Relaxed crystal structures

BiMg2VO6 (Cmcm), relaxed in r2SCAN:
{"group": "Cmcm", "cell": {"a": 7.909, "b": 12.312, "c": 5.448}, "sites": [["Bi", "4c", 0, 0.0921, 0.25], ["Mg", "8g", 0.1918, 0.4114, 0.25], ["V", "4c", 0, 0.6981, 0.25], ["O", "8e", 0.1693, 0, 0], ["O", "8f", 0, 0.3838, 0.0084], ["O", "8g", 0.1744, 0.7761, 0.25]]}

BiCdO3 (R3), relaxed in r2SCAN:
{"group": "R3", "cell": {"a": 5.816, "c": 14.757}, "sites": [["Bi", "3a", 0, 0, 0], ["Bi", "3a", 0, 0, 0.287], ["Cd", "3a", 0, 0, 0.5045], ["Cd", "3a", 0, 0, 0.7756], ["O", "9b", 0.013, 0.3828, 0.5547], ["O", "9b", 0.023, 0.7338, 0.3811]]}

BiCd2O2(AsO4) (Cmc21), relaxed in r2SCAN:
{"group": "Cmc2_1", "cell": {"a": 8.658, "b": 11.981, "c": 5.462}, "sites": [["Bi", "4a", 0, 0.0943, 0], ["Cd", "8b", 0.1961, 0.3961, 0.0049], ["As", "4a", 0, 0.3172, 0.5444], ["O", "4a", 0, 0.3212, 0.2327], ["O", "4a", 0, 0.444, 0.6856], ["O", "8b", 0.1544, 0.0021, 0.2596], ["O", "8b", 0.1609, 0.2537, 0.6526]]}

BiMg2O2(AsO4) (Cmcm), relaxed in r2SCAN:
{"group": "Cmcm", "cell": {"a": 7.895, "b": 12.276, "c": 5.4}, "sites": [["Bi", "4c", 0, 0.093, 0.25], ["Mg", "8g", 0.1951, 0.4081, 0.25], ["As", "4c", 0, 0.6982, 0.25], ["O", "8e", 0.1696, 0, 0], ["O", "8f", 0, 0.3825, 0.0051], ["O", "8g", 0.1759, 0.7729, 0.25]]}

BiCd2O2(AsO4) (Cmc21), relaxed in PBEsol:
{"group": "Cmc2_1", "cell": {"a": 8.647, "b": 11.472, "c": 5.615}, "sites": [["Bi", "4a", 0, 0.0962, 0], ["Cd", "8b", 0.2032, 0.3891, 0.0073], ["As", "4a", 0, 0.3337, 0.5222], ["O", "4a", 0, 0.2987, 0.2247], ["O", "4a", 0, 0.4794, 0.5643], ["O", "8b", 0.1558, 0.0022, 0.2558], ["O", "8b", 0.1596, 0.2751, 0.6591]]}

BiCd2O2(AsO4) (Cmc21), no spin, relaxed in r2SCAN:
{"group": "Cmc2_1", "cell": {"a": 8.646, "b": 11.536, "c": 5.629}, "sites": [["Bi", "4a", 0, 0.0949, 0], ["Cd", "8b", 0.2028, 0.3888, 0.0057], ["As", "4a", 0, 0.3337, 0.5198], ["O", "4a", 0, 0.3005, 0.2249], ["O", "4a", 0, 0.4776, 0.5627], ["O", "8b", 0.1551, 0.002, 0.2554], ["O", "8b", 0.1589, 0.2756, 0.654]]}
